Relaxed structures: amorphous SiO2/HfO2 with an oxide layer of 50% Eu and 50% Ga

Each slab has the added oxide between SiO2 below and HfO2 above. Learned potentials melted, quenched and relaxed it. DFT then relaxed only its middle, for up to 12 steps.

A slab (Eu4Ga4Hf24O108Si24), relaxed in r2SCAN:
164
Lattice="10.5 0 0 0 10.5 0 0 0 30" pbc="T T F"
O 4.485 0.013 5.235
O 4.401 7.62 5.298
O 4.502 2.638 5.781
Si 3.951 9.093 5.834
O 2.312 8.982 5.875
O 3.802 5.15 5.977
Si 5.057 1.201 6.232
O 6.688 1.162 6.397
O 2.048 3.235 6.609
Si 3.596 3.694 6.625
Si 4.222 6.594 6.578
O 0.42 6.954 7.012
Si 1.615 8.083 7.084
O 10.227 4.294 7.235
O 8.996 0.065 7.284
O 5.656 6.439 7.321
O 4.698 9.013 7.298
O 8.428 6.353 7.51
O 2.917 7.122 7.493
Si 7.608 0.792 7.713
O 4.47 0.941 7.749
Si 0.862 3.185 7.71
Si 9.959 5.845 7.751
O 0.477 1.61 7.892
O 0.916 9.347 7.885
Si 10.395 0.1 8.146
O 4.059 3.789 8.173
Si 6.963 6.134 8.213
Si 5.059 10.08 8.445
O 6.933 4.547 8.503
O 8.03 2.126 8.584
O 6.671 10.283 8.612
O 1.39 3.783 9.136
O 10.337 5.826 9.346
Si 7.091 3.191 9.352
O 5.655 2.543 9.659
Si 4.282 3.396 9.693
O 6.942 6.915 9.667
O 9.934 10.486 9.66
O 4.57 9.451 9.827
Si 0.645 4.739 10.263
O 3.161 2.529 10.439
O 4.459 4.781 10.501
O 7.657 3.404 10.872
Si 10.332 0.172 11.18
O 10.109 3.883 11.201
Si 7.237 6.873 11.288
O 0.892 1.394 11.35
O 1.58 5.414 11.386
Si 4.654 9.967 11.376
O 3.182 0.161 11.461
Si 2.49 1.577 11.516
O 8.528 5.895 11.54
O 5.82 0.522 11.6
O 0.527 9.317 11.711
Si 8.669 4.328 11.771
O 8.961 0.365 11.993
O 7.604 8.264 11.981
Si 4.829 5.01 12.062
O 6.036 6.078 12.062
O 4.699 8.809 12.51
O 5.16 3.537 12.719
Eu 7.194 1.592 12.78
O 3.595 5.586 12.924
Si 1.999 5.886 12.906
O 1.797 7.48 12.995
O 2.622 2.2 13.053
Ga 8.517 9.343 13.107
Si 1.035 8.859 13.184
O 8.197 3.853 13.256
O 2.177 9.886 13.755
O 10.103 8.783 14.047
Ga 1.479 1.146 14.196
O 1.231 5.313 14.206
O 7.824 0.014 14.348
Hf 4.303 2.578 14.271
O 4.896 0.644 14.388
Hf 4.428 9.078 14.431
O 10.264 1.074 14.528
O 6.54 2.661 14.822
Si 7.598 3.978 14.847
O 6.581 5.232 15.113
O 3.832 7.216 15.289
O 3.747 4.065 15.388
O 2.651 1.543 15.646
O 5.986 8.756 15.551
O 8.876 3.978 15.765
Hf 9.744 10.126 15.933
Hf 4.922 5.506 16.099
O 1.256 9.744 16.056
Eu 6.421 0.639 16.223
Hf 1.061 5.476 16.242
Si 2.418 0.188 16.537
O 3.779 9.763 16.489
O 7.994 9.697 16.866
O 1.105 3.738 17.024
Ga 3.631 7.815 17.053
O 10.124 1.038 17.279
O 10.102 6.182 17.268
Ga 6.781 8.308 17.271
O 7.415 2.273 17.473
O 2.515 6.256 17.452
O 4.943 4.265 17.645
O 5.328 6.99 17.611
Eu 9.481 3.111 17.741
O 10.205 8.97 17.776
O 4.72 1.556 17.88
O 2.244 0.661 18.108
Eu 2.96 3.155 18.093
O 5.943 9.688 18.497
O 7.72 7.345 18.595
O 3.238 8.539 18.691
Hf 6.13 3.005 18.75
Hf 9.777 7.386 18.872
Hf 4.091 10.386 18.904
Hf 0.254 0.074 19.008
O 7.041 4.673 19.407
O 10.026 1.94 19.675
Hf 2.466 6.917 19.703
O 0.654 5.943 19.831
Hf 6.077 6.316 19.853
O 4.042 5.572 19.976
O 0.855 8.478 19.969
O 6.805 1.554 20.056
O 1.923 3.293 20.091
O 9.149 9.862 20.141
Hf 7.195 10.028 20.121
O 4.659 2.929 20.307
O 1.45 0.448 20.669
O 4.255 0.228 20.775
O 6.686 8.207 20.843
O 9.292 7.227 20.973
O 3.454 7.756 21.175
Hf 0.524 2.186 21.384
Hf 3.249 3.968 21.458
Hf 5.83 2.114 21.845
O 6.424 5.934 21.817
Hf 0.009 9.158 21.814
Hf 0.089 5.761 21.853
O 6.66 0.107 21.98
O 2.116 5.477 22.125
Hf 3.019 0.386 22.359
O 10.209 3.811 22.406
Hf 7.881 7.429 22.441
O 10.168 0.643 22.502
O 2.267 2.314 22.532
O 4.901 3.938 22.634
O 7.689 2.518 22.697
O 1.734 9.441 22.663
O 0.647 7.352 22.911
Hf 2.739 7.51 22.915
O 8.945 5.851 23.147
O 8.824 9.108 23.058
O 4.735 1.129 23.183
Hf 8.457 0.767 23.618
O 3.855 9.242 23.615
Hf 5.775 9.693 23.597
Hf 5.543 5.651 23.657
Hf 8.581 3.894 23.832
O 6.341 7.722 23.767
O 3.788 6.383 24.159
O 6.927 4.652 24.631
O 9.18 2.238 24.736
O 7.015 0.075 24.787

A slab (Eu4Ga4Hf24O108Si24), relaxed in r2SCAN:
164
Lattice="10.5 0 0 0 10.5 0 0 0 29" pbc="T T F"
O 0.985 2.749 5.246
O 1.237 5.369 5.372
O 4.037 5.784 5.444
O 2.121 0.061 5.62
O 10.129 0.573 5.621
O 2.299 7.861 5.598
O 9.185 4.072 5.828
Si 0.334 4.105 5.943
O 6.572 4.59 5.931
Si 2.515 6.272 5.921
O 8.583 8.67 5.925
Si 1.067 1.28 5.955
O 7.373 2.01 6.008
O 6.233 7.219 5.992
Si 5.492 5.781 6.258
Si 7.741 3.559 6.459
Si 1.964 9.177 6.495
Si 9.562 9.841 6.533
O 6.373 9.893 6.465
Si 7.108 8.425 6.624
Si 7.122 0.737 7.023
O 0.416 9.106 7.045
O 8.574 0.166 7.55
O 1.441 1.63 7.524
O 0.587 4.054 7.544
O 2.531 6.176 7.538
O 5.068 5.57 7.818
O 2.905 9.26 7.821
O 7.752 3.458 8.115
O 3.155 3.699 8.088
O 7.347 8.009 8.184
O 6.284 1.317 8.279
Si 1.657 3.068 8.26
Si 3.575 5.255 8.372
Si 6.86 2.558 9.145
O 3.135 0.959 9.342
Si 2.721 9.874 9.31
O 5.667 3.459 9.702
Si 7.733 8.505 9.705
O 1.172 9.742 9.742
O 1.209 2.676 9.813
O 9.044 9.463 9.79
O 3.467 5.628 9.935
O 6.401 9.289 10.223
O 3.727 9.097 10.295
O 7.735 2.062 10.486
Si 2.473 1.799 10.581
O 8.065 7.271 10.7
Si 10.405 9.448 10.713
O 3.365 3.071 10.947
Si 5.107 8.745 11.035
Si 4.913 3.336 11.131
O 5.221 7.152 11.124
Eu 9.796 3.263 11.219
O 9.726 5.335 11.206
O 0.056 7.925 11.261
Si 4.118 6.005 11.404
Si 9.381 6.84 11.588
O 2.378 0.786 11.77
O 5.529 1.986 11.832
O 10.274 0.068 11.869
O 5.043 4.731 11.881
Si 7.118 1.629 12.049
O 7.523 0.16 12.515
O 3.074 6.404 12.522
O 0.73 2.903 12.642
O 5.113 9.351 12.553
O 7.864 2.798 12.925
O 9.087 6.996 13.18
Eu 3.693 0.575 13.486
Ga 0.148 0.146 13.67
O 3.372 2.893 14.003
Hf 6.52 9.705 13.987
O 5.843 1.119 14.213
O 5.952 3.97 14.29
O 1.224 5.093 14.311
Ga 2.712 6.234 14.319
O 1.75 0.781 14.446
Hf 1.296 2.831 14.428
Si 7.486 3.483 14.44
O 9.992 9.164 14.486
O 9.916 1.626 14.587
O 8.615 4.579 14.627
Si 9.131 7.819 14.577
Si 4.457 3.762 14.889
O 7.551 8.187 14.92
O 2.932 7.826 15.186
O 3.855 5.165 15.313
Ga 10.191 5.191 15.312
O 4.853 9.73 15.298
O 7.46 2.527 15.778
O 9.7 6.9 15.828
O 7.587 0.01 16.015
Ga 8.917 1.371 16.064
O 4.584 2.772 16.217
O 0.422 3.635 16.22
Hf 5.821 0.998 16.261
Hf 3.784 8.471 16.78
Eu 7.398 8.63 17.41
O 5.349 7.314 17.527
O 5.464 9.906 17.597
O 9.681 1.692 17.709
O 2.341 9.65 17.671
O 2.171 7.109 17.753
O 9.474 9.351 17.787
O 2.465 1.831 17.863
O 5.849 1.818 18.115
Hf 0.856 3.044 18.118
Hf 4.241 3.092 18.239
Hf 0.711 8.562 18.235
O 2.601 4.263 18.536
O 5.601 4.469 18.737
O 0.067 4.715 18.96
Hf 5.581 6.311 19.225
Hf 2.429 0.446 19.393
Hf 9.263 0.54 19.367
Hf 2.028 5.987 19.36
O 7.504 9.975 19.355
Hf 5.684 0.353 19.455
O 7.491 6.708 19.596
O 0.617 10 19.616
Eu 8.577 4.531 19.752
O 0.568 7.305 19.837
O 4.008 9.854 19.766
O 4.027 1.94 19.907
O 0.508 2.015 19.871
O 7.88 2.152 19.928
O 3.82 6.869 19.923
O 2.25 0.678 21.516
O 5.759 0.682 21.514
O 9.26 0.681 21.509
O 2.248 5.93 21.517
O 5.757 5.935 21.514
O 9.254 5.934 21.52
O 2.252 3.202 21.716
O 5.755 3.206 21.706
O 9.254 3.209 21.707
O 2.263 8.455 21.712
O 5.762 8.458 21.704
O 9.265 8.456 21.712
Hf 0.501 2.088 21.999
Hf 4.005 2.091 22.001
Hf 7.507 2.09 21.995
Hf 0.511 7.339 22.006
Hf 4.011 7.341 21.999
Hf 7.511 7.341 22
Hf 2.253 4.673 23.101
Hf 5.756 4.675 23.095
Hf 9.254 4.674 23.101
Hf 2.263 9.924 23.101
Hf 5.764 9.924 23.096
Hf 9.264 9.927 23.097
O 0.506 0.713 23.47
O 4.008 0.715 23.469
O 7.516 0.715 23.464
O 0.499 3.522 23.528
O 4.007 3.526 23.526
O 7.503 3.525 23.523
O 0.505 5.963 23.478
O 4.004 5.965 23.467
O 7.502 5.967 23.473
O 0.516 8.771 23.533
O 4.018 8.774 23.527
O 7.511 8.774 23.525

A slab (Eu4Ga4Hf24O108Si24), relaxed in r2SCAN:
164
Lattice="10.5 0 0 0 10.5 0 0 0 29" pbc="T T F"
O 5.09 1.649 5.271
O 2.459 2.173 5.287
O 3.092 10.142 5.254
O 7.808 2.2 5.536
O 2.63 7.328 5.561
Si 3.602 1.123 5.756
O 6.095 4.151 5.798
O 10.441 2.784 5.851
O 2.141 4.635 5.944
O 9.418 0.23 6.015
Si 6.279 2.517 5.988
O 0.182 6.115 6.006
Si 3.26 8.761 6.104
Si 1.507 3.139 6.183
Si 9.194 1.832 6.313
Si 1.749 6.162 6.337
O 4.846 8.746 6.327
O 8.343 5.433 6.444
O 9.32 8.074 6.571
O 6.265 6.781 6.743
Si 6.777 5.261 6.788
Si 9.443 6.507 6.942
O 7.219 9.412 6.866
Si 8.832 9.543 6.967
Si 6.088 8.315 7.234
O 3.617 1.126 7.387
O 6.202 2.205 7.587
O 2.619 8.9 7.582
O 1.699 2.822 7.778
O 8.988 1.961 7.937
O 1.749 6.509 7.944
O 6.53 4.688 8.288
Si 3.077 2.262 8.414
O 4.138 3.494 8.515
O 9.324 9.931 8.466
O 9.465 6.393 8.574
Si 5.746 3.326 8.665
Si 2.61 7.685 8.656
O 5.972 8.357 8.866
O 3.969 6.852 8.97
Si 8.89 0.844 9.157
O 7.359 0.844 9.637
O 3.057 1.592 9.871
Si 5.096 7.499 9.928
O 2.049 8.455 9.959
Si 9.375 6.19 10.146
O 6.041 2.888 10.177
O 9.169 4.62 10.528
O 9.715 0.923 10.588
O 5.754 6.353 10.815
O 8.175 7.029 10.82
O 0.172 6.83 10.933
Si 6.766 1.582 10.978
O 4.375 8.478 11.054
Si 3.72 1.371 11.34
Si 2.823 8.947 11.285
O 5.309 0.903 11.485
O 2.942 10.464 11.734
O 7.865 2.595 11.808
Si 8.505 4.056 11.914
Si 7.001 6.542 11.851
O 7.536 0.191 12.029
Si 9.176 0.269 12.017
O 9.786 9.236 12.036
Si 0.175 7.927 12.129
O 3.485 2.608 12.296
O 7.365 5.077 12.437
O 1.747 8.373 12.438
O 9.733 4.264 13.023
O 6.781 7.589 12.999
O 1.716 5.224 13.338
Eu 5.944 9.536 13.315
O 9.572 1.016 13.383
O 10.228 7.049 13.473
Si 0.154 5.434 13.658
O 3.921 7.988 13.806
O 1.917 0.809 14.021
Ga 3.05 6.394 14.22
O 4.29 0.184 14.278
Eu 2.772 2.912 14.26
Hf 2.658 9.458 14.564
Ga 0.248 0.789 14.708
O 10.324 5.453 15.283
O 1.892 7.364 15.347
O 0.644 9.553 15.296
O 3.406 5.006 15.374
O 0.575 2.447 15.645
O 6.316 9.927 15.685
Hf 10.425 7.735 15.877
O 8.768 8.816 15.86
Ga 4.73 0.475 16.088
O 3.474 1.951 16.236
Ga 10.149 3.897 16.25
O 3.308 9.665 16.509
Hf 7.596 9.525 17.152
Eu 2.459 5.846 17.268
O 8.829 3.983 17.52
O 9.429 6.809 17.458
O 8.533 0.826 17.643
O 0.861 4.149 17.628
O 5.879 0.968 17.664
Hf 2.127 2.351 17.679
O 1.124 7.957 17.716
O 0.836 0.613 17.83
O 6.485 4.239 17.828
O 6.756 7.682 17.825
Hf 7.447 2.445 18.226
O 3.203 3.885 18.156
Hf 7.717 5.863 18.155
Hf 2.246 9.66 18.225
O 4.085 6.476 18.573
O 3.201 1.039 18.796
O 9.101 9.221 18.974
O 3.928 9.206 19.236
Hf 9.964 0.556 19.276
Eu 4.862 4.394 19.299
Hf 10.287 7.548 19.285
Hf 5.356 7.753 19.344
Hf 5.01 0.526 19.432
Hf 10.293 4.134 19.403
O 8.935 2.431 19.582
O 8.989 5.793 19.658
O 6.149 2.329 19.816
O 1.029 2.508 19.756
O 1.044 5.888 19.77
O 6.417 6.044 19.847
O 6.369 9.541 19.825
O 0.996 9.418 19.869
O 5.127 0.68 21.483
O 10.378 0.685 21.471
O 5.123 4.175 21.485
O 10.373 4.181 21.471
O 5.124 7.671 21.484
O 10.375 7.683 21.473
O 2.407 0.68 21.667
O 7.655 0.678 21.676
O 2.403 4.184 21.669
O 7.65 4.175 21.684
O 2.404 7.683 21.669
O 7.653 7.677 21.679
Hf 1.289 2.431 21.95
Hf 6.538 2.425 21.971
Hf 1.288 5.932 21.953
Hf 6.538 5.926 21.971
Hf 1.29 9.432 21.953
Hf 6.542 9.427 21.966
Hf 3.873 0.678 23.063
Hf 9.13 0.679 23.062
Hf 3.871 4.179 23.065
Hf 9.13 4.176 23.063
Hf 3.872 7.678 23.065
Hf 9.128 7.678 23.063
O 5.168 2.425 23.443
O 10.426 2.431 23.428
O 5.169 5.924 23.444
O 10.424 5.929 23.429
O 5.168 9.428 23.434
O 10.424 9.434 23.427
O 2.726 2.431 23.48
O 7.983 2.425 23.496
O 2.726 5.933 23.484
O 7.984 5.929 23.493
O 2.725 9.43 23.487
O 7.982 9.43 23.493

A slab (Eu4Ga4Hf24O108Si24), relaxed in r2SCAN:
164
Lattice="10.5 0 0 0 10.5 0 0 0 29" pbc="T T F"
O 4.387 8.602 5.216
O 2.157 7.042 5.356
O 7.006 9.18 5.381
O 1.742 9.541 5.434
O 4.971 0.527 5.626
O 9.665 8.575 5.643
Si 2.89 8.423 5.791
Si 5.517 9.542 5.933
O 10.315 5.756 6.035
O 5.868 2.868 6.07
O 2.182 4.626 6.095
O 7.888 6.806 6.139
O 10.125 0.453 6.163
O 8.047 4.34 6.24
Si 8.16 8.385 6.215
Si 1.388 6 6.333
Si 0.329 9.527 6.253
O 3.144 2.26 6.379
Si 4.702 1.822 6.537
O 0.4 2.81 6.554
Si 8.85 5.644 6.704
Si 1.938 3.24 6.858
Si 7.188 3.207 6.962
Si 9.874 1.693 7.135
O 8.286 2.009 7.118
O 3.113 8.473 7.408
O 5.635 9.435 7.546
O 8.072 8.752 7.809
O 0.643 9.047 7.791
O 1.496 6.551 7.864
O 4.987 1.571 8.13
O 8.966 5.626 8.328
Si 1.843 8.073 8.332
O 1.97 3.516 8.443
O 6.578 3.609 8.432
O 10.328 1.296 8.62
Si 6.776 9.222 8.673
Si 5.524 2.661 9.232
O 6.17 7.979 9.489
O 7.068 10.397 9.697
Si 2.51 3.173 9.911
O 4.176 3.307 9.902
Si 9.13 6.072 9.882
O 2.05 8.184 9.914
O 9.896 7.548 10.009
Si 0.431 1.014 10.126
O 1.95 1.654 10.196
O 6.35 2.152 10.517
O 7.676 6.206 10.62
O 0.385 9.954 10.616
O 9.949 4.981 10.688
Si 6.354 7.097 10.841
Si 0.606 8.339 10.77
Si 6.695 0.667 11.055
O 2.206 4.243 11.076
O 4.947 6.3 11.076
O 10.113 1.783 11.293
O 5.333 0.184 11.863
O 7.922 0.624 12.056
O 0.974 7.602 12.148
O 6.331 8.142 12.081
Eu 4.125 4.558 12.277
Eu 4.233 8.383 12.312
Eu 0.629 5.37 12.396
Si 9.254 1.348 12.604
O 4.526 2.528 12.922
Si 4.939 1.039 13.266
O 8.843 2.759 13.326
O 10.004 0.39 13.665
O 2.289 4.526 13.702
O 4.057 6.708 13.686
O 3.733 0.032 13.83
O 6.171 0.956 14.296
O 9.961 4.852 14.409
Si 9.224 3.407 14.759
O 6.273 5.861 14.782
Si 4.738 6.275 15.096
Si 2.604 4.143 15.23
Ga 3.102 0.725 15.446
O 10.146 2.297 15.528
O 2.65 2.542 15.486
Hf 10.015 0.26 15.649
O 4.016 4.874 15.599
O 8.001 3.698 15.785
Ga 0.102 5.867 15.901
O 8.156 10.197 15.858
Ga 6.485 0.398 15.975
O 1.111 7.373 15.983
Ga 7.376 5.411 16.128
O 1.504 0.203 16.174
O 4.63 7.397 16.24
O 1.419 4.58 16.288
O 8.919 6.433 16.505
O 4.617 0.918 16.574
Eu 1.215 2.474 17.41
O 9.853 1.052 17.724
O 6.662 6.177 17.733
O 6.811 1.019 17.785
Hf 1.48 7.852 17.821
O 10.091 8.958 17.839
O 6.625 3.518 18.032
O 9.863 3.716 17.971
O 3.247 8.981 17.959
Hf 5.016 2.285 18.135
O 3.328 3.321 18.051
O 6.691 8.706 18.062
Hf 4.841 7.548 18.207
Hf 8.484 7.562 18.221
Hf 8.375 2.347 18.321
O 2.873 6.441 18.392
O 0.11 6.546 18.581
O 1.536 0.875 19.208
Hf 3.269 4.786 19.448
Hf 10.191 10.286 19.381
O 4.823 0.841 19.469
Hf 10.061 4.924 19.521
Hf 6.635 4.97 19.473
Hf 3.096 10.169 19.54
Hf 6.693 10.153 19.464
O 4.97 6.079 19.623
O 8.334 6.14 19.631
O 8.4 0.91 19.756
O 1.4 4.022 19.884
O 1.39 8.901 19.907
O 8.466 8.891 19.909
O 4.968 3.579 19.963
O 8.358 3.608 19.982
O 4.934 8.857 19.952
O 3.163 4.813 21.594
O 6.665 4.81 21.593
O 10.162 4.813 21.592
O 3.17 10.059 21.589
O 6.664 10.062 21.591
O 10.171 10.064 21.588
O 3.166 2.285 21.779
O 6.661 2.285 21.784
O 10.163 2.287 21.786
O 3.163 7.534 21.79
O 6.668 7.532 21.781
O 10.16 7.536 21.787
Hf 1.414 3.403 22.072
Hf 4.912 3.404 22.074
Hf 8.412 3.402 22.074
Hf 1.413 8.65 22.072
Hf 4.916 8.65 22.073
Hf 8.413 8.652 22.072
Hf 3.166 0.815 23.171
Hf 6.662 0.817 23.175
Hf 10.165 0.815 23.172
Hf 3.16 6.064 23.179
Hf 6.664 6.066 23.176
Hf 10.159 6.065 23.177
O 1.411 4.769 23.548
O 4.91 4.772 23.549
O 8.411 4.772 23.548
O 1.418 10.019 23.543
O 4.917 10.022 23.545
O 8.417 10.025 23.54
O 1.417 1.961 23.596
O 4.911 1.965 23.602
O 8.411 1.965 23.601
O 1.407 7.211 23.602
O 4.916 7.213 23.6
O 8.409 7.217 23.607

A slab (Eu4Ga4Hf24O108Si24), relaxed in r2SCAN:
164
Lattice="10.5 0 0 0 10.5 0 0 0 29" pbc="T T F"
O 1.002 2.716 5.317
O 2.278 7.878 5.339
O 2.104 0.169 5.38
O 9.487 4.816 5.434
O 1.642 5.239 5.446
O 3.65 2.209 5.582
O 10.461 9.365 5.642
Si 2.14 1.703 5.932
Si 0.465 4.179 5.859
Si 1.547 9.244 5.921
O 4.192 6.049 6.024
Si 2.596 6.413 6.044
O 9.032 7.354 6.025
O 7.857 9.764 5.988
O 6.905 5.936 6.082
O 5.622 3.816 6.181
Si 8.516 5.862 6.295
O 6.033 1.217 6.354
Si 4.952 2.414 6.53
Si 9.152 8.893 6.453
Si 5.515 5.344 6.697
Si 6.982 0.121 7.056
O 0.287 3.91 7.449
O 1.738 9.137 7.524
O 2.01 1.713 7.568
O 2.138 6.531 7.599
O 8.753 5.523 7.859
O 6.092 9.52 7.886
O 8.085 0.843 8.04
O 4.447 2.524 8.081
O 9.304 9.105 8.089
O 5.449 5.414 8.333
O 3.814 0.083 8.448
Si 2.284 7.912 8.421
Si 9.769 4.477 8.55
Si 3.244 1.565 8.61
O 3.886 8.082 8.67
Si 4.805 9.402 8.857
Si 8.923 10.265 9.107
O 8.936 3.272 9.214
O 1.398 8.11 9.749
O 6.353 3.331 9.811
Si 5.434 4.681 9.759
O 10.447 5.31 9.803
O 10.31 10.342 10.013
O 3.005 1.909 10.188
O 3.897 4.401 10.153
O 7.892 9.759 10.273
Si 7.846 3.069 10.376
O 5.016 9.691 10.401
O 6.079 5.701 10.813
Si 0.704 9.159 10.812
O 8.132 1.625 10.985
Si 3.015 3.363 11.007
O 1.455 3.735 11.069
Si 0.716 5.176 11.246
Si 7.936 0.179 11.622
O 8.024 4.019 11.642
O 1.838 6.216 11.735
O 1.847 9.879 11.685
O 6.408 8.006 11.797
O 10.444 8.187 11.916
Si 5.467 9.275 11.859
O 6.387 0.106 12.249
Si 6.348 6.446 12.198
O 3.597 3.077 12.476
O 10.195 5.089 12.545
Eu 3.147 0.767 12.733
O 7.921 6.326 12.726
Si 8.636 4.839 12.855
O 4.263 9.197 12.893
O 8.759 10.291 12.914
Ga 1.556 7.546 13.021
O 5.328 6.082 13.359
Eu 8.966 8.25 13.832
O 5.017 1.051 14.187
O 2.784 6.819 14.215
Ga 6.592 0.121 14.276
O 8.182 4.279 14.274
Eu 3.553 4.7 14.367
O 0.749 8.59 14.425
O 6.776 8.803 14.449
O 1.799 3.444 14.742
O 2.402 0.404 14.816
Eu 4.714 7.888 14.811
O 7.625 0.863 15.551
O 10.283 0.938 15.748
Ga 3.985 0.993 15.698
O 9.04 6.6 15.676
Hf 1.074 9.868 15.908
O 4.797 6.019 16.085
Hf 8.349 4.787 16.189
O 9.381 9.22 16.175
O 4.184 2.703 16.334
Hf 0.965 2.764 16.295
Si 8.88 0.32 16.363
O 4.386 9.784 16.37
O 9.64 3.461 16.451
O 1.75 1.005 17.345
Hf 9.798 7.464 17.37
O 1.175 8.358 17.44
O 1.634 4.183 17.499
O 6.7 4.451 17.576
O 6.403 8.073 17.788
O 8.68 0.517 17.939
Hf 5.285 6.318 17.935
O 5.858 1.099 18.095
Hf 5.016 3.01 18.103
O 9.007 5.644 18.108
Hf 5.099 9.63 18.217
O 3.946 7.709 18.486
O 4.186 4.857 18.734
O 9.075 8.266 18.91
O 3.484 2.509 19.195
Hf 2.056 1.069 19.334
Hf 7.536 1.257 19.336
Hf 2.263 4.398 19.291
Hf 2.176 8.236 19.297
O 3.467 10.035 19.258
O 8.779 2.819 19.358
Hf 7.877 4.501 19.37
Ga 7.41 8.066 19.51
O 1.453 6.343 19.707
O 6.325 2.972 19.803
O 6.583 6.312 19.767
O 6.542 9.785 19.821
O 1.091 2.812 19.89
O 1.035 9.839 19.869
O 2.344 1.088 21.471
O 7.59 1.084 21.459
O 2.347 4.586 21.478
O 7.593 4.591 21.462
O 2.344 8.081 21.471
O 7.592 8.083 21.466
O 5.064 1.077 21.66
O 10.319 1.087 21.661
O 5.069 4.58 21.668
O 10.32 4.583 21.665
O 5.067 8.077 21.666
O 10.318 8.085 21.659
Hf 6.18 2.829 21.943
Hf 6.181 9.829 21.949
Hf 0.937 2.835 21.96
Hf 0.938 6.334 21.956
Hf 6.186 6.33 21.954
Hf 0.935 9.834 21.951
Hf 8.847 1.084 23.045
Hf 8.847 4.583 23.048
Hf 8.85 8.084 23.048
Hf 3.599 1.076 23.056
Hf 3.602 4.577 23.061
Hf 3.599 8.075 23.057
O 2.308 2.829 23.435
O 7.555 2.836 23.411
O 2.307 6.336 23.433
O 7.557 6.335 23.427
O 2.308 9.833 23.423
O 7.555 9.84 23.417
O 4.751 2.823 23.479
O 9.995 2.832 23.481
O 4.751 6.325 23.484
O 9.997 6.336 23.475
O 4.75 9.826 23.481
O 9.997 9.834 23.474

A slab (Eu4Ga4Hf24O108Si24), relaxed in r2SCAN:
164
Lattice="10.5 0 0 0 10.5 0 0 0 29" pbc="T T F"
O 3.56 4.599 5.297
O 1.228 3.155 5.5
O 5.62 2.829 5.623
O 6.222 5.467 5.551
O 1.014 5.761 5.65
O 0.452 0.403 5.894
Si 5.069 4.354 5.943
Si 2.032 4.522 5.948
O 6.392 0.08 6.008
O 8.871 6.285 5.964
O 6.923 8.059 6.072
O 0.21 8.219 6.154
Si 7.275 6.494 6.306
Si 0.953 1.858 6.461
Si 10.4 6.647 6.451
Si 6.131 1.59 6.575
Si 10.399 9.663 6.827
Si 7.186 9.444 6.887
O 8.786 9.761 6.997
O 2.431 1.623 7.07
O 7.603 1.926 7.134
O 10.278 2.245 7.515
O 4.848 4.446 7.55
O 2.263 4.556 7.56
O 5.017 1.381 7.728
O 8.531 4.134 7.89
O 7.056 6.276 7.897
Si 8.781 2.547 8.022
O 0.083 6.417 8.061
Si 3.51 1.493 8.262
O 0.661 9.747 8.272
O 6.623 9.384 8.422
Si 3.548 4.322 8.519
Si 7.683 5.137 8.828
O 3.064 0.186 9.071
O 3.448 2.837 9.167
Si 1.697 9.92 9.465
O 8.537 2.161 9.59
Si 10.271 6.421 9.624
O 3.502 5.381 9.727
O 6.636 4.464 9.886
O 8.849 5.691 9.858
O 2.317 8.505 9.942
O 10.087 7.957 10.007
Si 6.385 9.363 10.008
O 9.142 10.29 10.202
O 6.621 0.41 10.48
O 1.013 5.834 10.47
O 4.925 8.826 10.456
Si 8.164 0.988 10.659
O 7.492 8.37 10.655
O 1.222 0.231 10.801
Si 9.057 8.817 10.871
Si 2.536 5.718 10.994
Si 3.483 8.495 11.063
Si 6.316 4.376 11.49
O 4.941 3.485 11.611
O 3.275 7.031 11.704
O 6.093 5.905 12.016
Si 2.036 0.403 12.184
O 8.354 1.213 12.244
O 2.981 1.708 12.25
O 2.541 4.703 12.229
O 3.132 9.613 12.26
O 9.478 8.75 12.387
O 7.341 3.733 12.549
Si 4.295 2.518 12.744
O 5.424 1.414 13.199
O 6.169 8.312 13.228
O 1.03 0.347 13.419
Ga 7.243 2.097 13.369
Si 6.241 6.717 13.403
Ga 3.402 5.217 13.731
O 3.979 3.419 14.101
Eu 8.427 8.803 14.189
Eu 4.777 9.813 14.235
O 4.944 6.21 14.317
O 7.638 6.524 14.257
Si 0.407 0.647 14.904
O 9.282 0.344 14.997
O 2.266 5.979 14.978
O 7.197 2.041 15.222
O 10.043 7.477 15.208
O 0.865 2.078 15.45
O 3.425 8.372 15.525
O 6.677 9.732 15.453
O 4.087 0.761 15.746
Hf 8.855 5.934 15.837
O 0.975 9.916 15.85
Hf 1.45 7.824 15.876
Eu 5.299 2.919 16.186
Eu 1.896 3.833 16.285
Hf 4.174 6.571 16.32
O 4.053 4.668 16.4
O 7.285 4.763 16.365
Hf 7.695 0.521 16.504
O 10.466 5.04 16.567
O 8.774 9.389 17.398
O 2.503 6.626 17.452
Hf 3.872 0.383 17.614
O 3.331 2.448 17.632
O 5.885 1.094 17.684
O 9.224 1.419 17.664
O 8.643 6.668 17.687
O 5.646 6.801 17.685
O 0.976 8.389 17.712
Hf 0.081 10.251 17.922
O 1.947 0.48 18.277
Hf 7.009 5.262 18.252
Ga 10.388 5.173 18.447
O 5.906 3.695 18.583
O 1.127 3.761 18.561
O 3.854 9.01 18.647
O 8.787 4.285 18.916
Hf 2.117 7.63 19.213
Hf 8.64 8.202 19.152
Hf 2.115 2.222 19.297
O 6.946 9.141 19.344
Ga 5.677 2.104 19.442
Hf 9.039 2.383 19.376
Hf 5.415 7.924 19.392
O 10.238 9.301 19.594
O 0.439 6.444 19.675
O 3.983 1.327 19.797
O 0.26 1.464 19.845
O 7.188 6.583 19.84
O 7.368 1.478 19.877
O 3.784 6.66 19.878
O 2.042 2.519 21.467
O 5.544 2.522 21.464
O 9.036 2.525 21.468
O 2.058 7.768 21.46
O 5.551 7.771 21.46
O 9.044 7.773 21.466
O 2.05 5.241 21.659
O 5.55 5.243 21.662
O 9.05 5.247 21.67
O 2.047 10.493 21.656
O 5.551 10.496 21.655
O 9.049 10.495 21.658
Hf 0.297 1.109 21.949
Hf 3.798 1.11 21.944
Hf 7.298 1.114 21.947
Hf 0.302 6.356 21.949
Hf 3.802 6.359 21.946
Hf 7.298 6.362 21.952
Hf 2.052 9.021 23.045
Hf 5.551 9.024 23.044
Hf 9.049 9.025 23.05
Hf 2.048 3.772 23.052
Hf 5.547 3.773 23.052
Hf 9.046 3.774 23.056
O 0.292 2.477 23.422
O 3.797 2.479 23.419
O 7.291 2.481 23.425
O 0.307 7.727 23.416
O 3.806 7.73 23.418
O 7.296 7.732 23.424
O 0.302 4.919 23.482
O 3.796 4.922 23.477
O 7.297 4.924 23.482
O 0.3 10.168 23.475
O 3.799 10.172 23.47
O 7.301 10.174 23.472
